Relaxed surfaces of Cr2B3 (Cmcm)

Miller indices refer to the conventional cell with roughly a = 2.9 Å, b = 17.9 Å, c = 2.9 Å. A slab's termination, or an adsorbate's site, needn't be the most stable one. Unless it was free, the lattice is the bulk crystal's, which may come from another functional.

A (131) slab (36 B and 24 Cr atoms), relaxed in LDA:
60
Lattice="4.0851 0 0 1.0599 9.4596 0 0 0 24.8355" pbc="T T F"
B 2.523 1.845 7.194
B 2.595 8.393 7.263
B 1.493 5.635 7.383
B 1.473 0.557 7.54
Cr 0.446 2.343 7.547
B 1.447 7.264 7.615
Cr 4.563 9.19 7.689
B 4.468 4.463 7.794
Cr 3.495 6.469 7.814
Cr 2.43 3.857 7.92
B 0.476 1.028 9.059
B 4.602 7.694 9.144
Cr 2.478 1.632 9.313
B 3.525 4.972 9.287
Cr 2.543 8.517 9.505
Cr 1.465 5.762 9.639
Cr 0.442 3.188 9.729
B 4.575 9.296 9.731
B 3.521 6.583 9.852
B 2.476 3.745 9.956
B 2.472 0.412 11.007
B 2.491 7.049 11.103
Cr 0.426 0.976 11.189
B 1.453 4.303 11.241
Cr 4.541 7.858 11.4
Cr 3.508 5.088 11.516
Cr 2.449 2.525 11.706
B 2.492 8.656 11.669
B 1.453 5.916 11.796
B 0.409 3.07 11.895
B 1.453 9.235 12.941
B 4.495 6.389 13.04
Cr 2.439 0.321 13.129
B 3.456 3.649 13.167
Cr 2.439 7.216 13.32
Cr 1.407 4.447 13.436
Cr 0.377 1.869 13.647
B 4.495 8.002 13.595
B 3.456 5.256 13.733
B 2.416 2.433 13.829
B 3.471 8.559 14.88
B 2.426 5.722 14.983
B 1.373 3.009 15.105
Cr 1.42 9.117 15.106
Cr 4.483 6.543 15.197
Cr 3.405 3.787 15.331
Cr 2.41 1.213 15.522
B 2.422 7.333 15.549
B 1.346 4.611 15.692
B 0.327 1.817 15.777
Cr 3.517 8.448 16.916
Cr 2.453 5.836 17.022
B 1.48 7.842 17.042
Cr 1.385 3.115 17.146
B 4.501 5.041 17.22
Cr 0.357 0.502 17.289
B 3.415 2.288 17.296
B 4.455 6.67 17.452
B 2.365 1 17.641
B 3.353 3.912 17.572

A (111) slab (36 B and 24 Cr atoms), relaxed in LDA with the first 23 atoms held:
60
Lattice="4.0851 0 0 -1.0084 9.0079 0 0 0 26.0564" pbc="T T F"
B -0.569 7.95 10.8
B 0.44 2.438 11.198
Cr 2.482 2.975 11.26
Cr 0.44 4.644 11.45
B 2.482 5.181 11.511
B 2.482 8.676 11.91
Cr 1.448 0.526 12.008
B 3.491 1.364 12.104
B 1.448 6.023 12.635
Cr -0.594 6.861 12.731
B 1.448 7.719 12.829
B 2.457 2.206 13.228
Cr 0.414 2.744 13.289
Cr 2.457 4.412 13.479
B 0.414 4.949 13.541
B 0.414 8.445 13.939
Cr 3.465 0.295 14.037
B 1.423 1.133 14.133
B -0.62 5.791 14.664
Cr 1.423 6.63 14.76
B -0.62 7.487 14.858
B 0.388 1.975 15.257
Cr 2.431 2.512 15.318
B 0.518 2.914 7.124
Cr 2.515 3.505 7.398
B 2.544 5.62 7.435
Cr 0.449 4.967 7.563
B 3.543 1.77 7.758
B 3.61 0.13 7.875
Cr 1.492 1.035 8.104
B 1.471 6.519 8.396
B 1.454 8.189 8.591
Cr -0.596 7.328 8.737
B 2.543 2.584 9.177
Cr 0.463 3.26 9.254
Cr 2.507 4.829 9.437
B 0.481 5.482 9.502
B 0.481 8.886 9.86
Cr 3.542 0.751 10.026
B 1.477 1.575 10.078
B -0.581 6.269 10.606
Cr 1.479 7.088 10.713
Cr 0.392 4.154 15.508
B 2.437 4.732 15.587
Cr 1.42 0.059 16.006
B 2.439 8.216 15.981
B 3.438 0.907 16.179
B 1.365 5.554 16.688
Cr -0.655 6.414 16.707
B 1.357 7.281 16.897
Cr 0.45 2.289 17.27
B 2.496 1.75 17.496
Cr 2.465 3.939 17.466
B 0.424 4.41 17.826
Cr 2.475 8.779 17.942
B 1.391 0.684 18.175
B 0.429 8.049 18.322
Cr 1.398 6.193 18.577
B 3.414 5.346 18.701
B -0.691 6.967 18.897

A (101) slab (66 B and 44 Cr atoms), relaxed in LDA with the first 40 atoms held:
110
Lattice="4.0851 0 0 0 17.8996 0 0 0 25.5131" pbc="T T F"
B 1.577 3.095 11.225
Cr 3.619 3.635 11.225
Cr 1.577 5.315 11.225
B 3.619 5.855 11.225
B 3.619 9.374 11.225
Cr 1.577 10.237 11.225
B 3.619 11.08 11.225
B 1.577 15.769 11.225
Cr 3.619 16.613 11.225
B 1.577 17.476 11.225
B 2.611 0.424 12.246
Cr 0.569 1.287 12.246
B 2.611 2.131 12.246
B 0.569 6.819 12.246
Cr 2.611 7.663 12.246
B 0.569 8.526 12.246
B 0.569 12.045 12.246
Cr 2.611 12.585 12.246
Cr 0.569 14.264 12.246
B 2.611 14.805 12.246
B 3.645 3.095 13.267
Cr 1.603 3.635 13.267
Cr 3.645 5.315 13.267
B 1.603 5.855 13.267
B 1.603 9.374 13.267
Cr 3.645 10.237 13.267
B 1.603 11.08 13.267
B 3.645 15.769 13.267
Cr 1.603 16.613 13.267
B 3.645 17.476 13.267
B 0.594 0.424 14.288
Cr 2.637 1.287 14.288
B 0.594 2.131 14.288
B 2.637 6.819 14.288
Cr 0.594 7.663 14.288
B 2.637 8.526 14.288
B 2.637 12.045 14.288
Cr 0.594 12.585 14.288
Cr 2.637 14.264 14.288
B 0.594 14.805 14.288
B 1.51 15.828 7.147
B 1.497 17.457 7.151
Cr 3.586 16.647 7.375
B 2.623 0.553 7.849
B 2.615 14.807 7.886
B 2.578 2.164 8.183
B 0.516 6.828 8.181
B 0.482 8.466 8.16
B 0.513 12.121 8.17
Cr 0.574 14.271 8.221
Cr 0.586 1.226 8.309
Cr 2.578 7.652 8.397
Cr 2.6 12.733 8.352
B 1.615 5.803 8.941
B 3.686 3.137 8.981
B 1.594 9.396 8.981
B 1.579 11.08 8.998
Cr 3.66 10.231 9.247
B 3.558 15.785 9.18
B 3.549 17.519 9.175
Cr 1.64 3.645 9.266
Cr 3.658 5.303 9.254
Cr 1.535 16.632 9.265
B 0.551 0.436 10.194
B 0.542 2.144 10.19
B 2.565 6.814 10.208
B 2.566 8.549 10.192
B 2.576 11.973 10.203
Cr 0.558 12.611 10.247
Cr 2.588 14.22 10.158
B 0.547 14.841 10.186
Cr 2.608 1.281 10.263
Cr 0.538 7.688 10.277
B 1.623 3.068 15.327
Cr 3.668 3.681 15.349
Cr 1.616 5.291 15.263
B 3.685 5.919 15.303
B 3.688 9.345 15.331
Cr 1.655 10.231 15.263
B 3.675 11.057 15.302
B 1.616 15.782 15.312
Cr 3.671 16.603 15.293
B 1.62 17.475 15.324
B 2.689 0.395 16.341
Cr 0.634 1.26 16.258
B 2.691 2.126 16.337
Cr 2.604 7.669 16.266
B 0.656 11.956 16.313
Cr 2.661 12.638 16.315
Cr 0.616 14.212 16.306
B 2.677 14.877 16.319
B 0.591 6.818 16.51
B 0.573 8.502 16.513
Cr 3.652 5.175 17.16
Cr 3.69 10.294 17.206
Cr 1.594 3.635 17.294
B 1.655 5.779 17.342
B 1.721 9.368 17.328
Cr 1.601 16.61 17.29
B 3.672 15.77 17.533
B 3.659 17.446 17.549
B 3.638 3.113 17.645
B 1.655 10.985 17.626
Cr 2.682 1.274 18.143
Cr 0.627 12.667 18.186
Cr 2.648 14.135 18.185
B 0.693 0.458 18.376
B 0.664 2.092 18.371
B 2.717 12.046 18.388
B 0.66 14.772 18.387

A (170) slab (36 B and 24 Cr atoms), relaxed in LDA:
60
Lattice="2.9067 0 0 0 13.4546 0 0 0 24.6294" pbc="T T F"
B 2.18 1.946 7.175
B 0.727 5.704 7.287
B 2.18 9.459 7.253
B 0.727 1.291 7.576
B 2.18 5.046 7.61
B 0.727 8.786 7.56
Cr 2.18 13.273 7.582
Cr 0.727 3.475 7.704
Cr 0.727 10.932 7.742
Cr 2.18 7.243 7.758
B 2.18 11.661 9.048
B 2.18 3.996 9.13
B 0.727 7.811 9.153
Cr 2.18 1.841 9.312
Cr 0.727 5.592 9.54
Cr 2.18 9.422 9.524
Cr 0.727 13.204 9.508
B 0.727 3.332 9.821
B 2.18 7.223 9.794
B 0.727 11.051 9.762
B 2.18 0.388 10.955
B 0.727 9.924 11.047
B 2.18 6.094 11.068
Cr 2.18 4.008 11.243
Cr 2.18 11.609 11.334
Cr 0.727 1.843 11.448
Cr 0.727 7.729 11.406
B 2.18 9.371 11.704
B 0.727 13.206 11.651
B 0.727 5.461 11.768
B 2.18 2.517 12.861
B 0.727 12.061 12.926
B 2.18 8.227 12.979
Cr 2.18 0.249 13.224
Cr 2.18 6.135 13.181
Cr 0.727 9.823 13.296
Cr 0.727 3.97 13.386
B 0.727 1.884 13.562
B 2.18 11.508 13.583
B 0.727 7.59 13.675
B 0.727 0.754 14.836
B 2.18 4.645 14.809
B 2.18 10.381 14.868
Cr 2.18 2.385 15.09
Cr 2.18 8.229 15.121
Cr 0.727 12.01 15.106
Cr 0.727 6.137 15.318
B 2.18 0.166 15.476
B 0.727 3.982 15.499
B 0.727 9.771 15.581
Cr 0.727 0.735 16.872
Cr 2.18 4.502 16.926
Cr 2.18 10.501 16.888
B 0.727 2.932 17.019
Cr 0.727 8.159 17.047
B 2.18 6.686 17.053
B 2.18 12.646 17.069
B 2.18 2.273 17.342
B 0.727 11.973 17.377
B 0.727 6.031 17.454
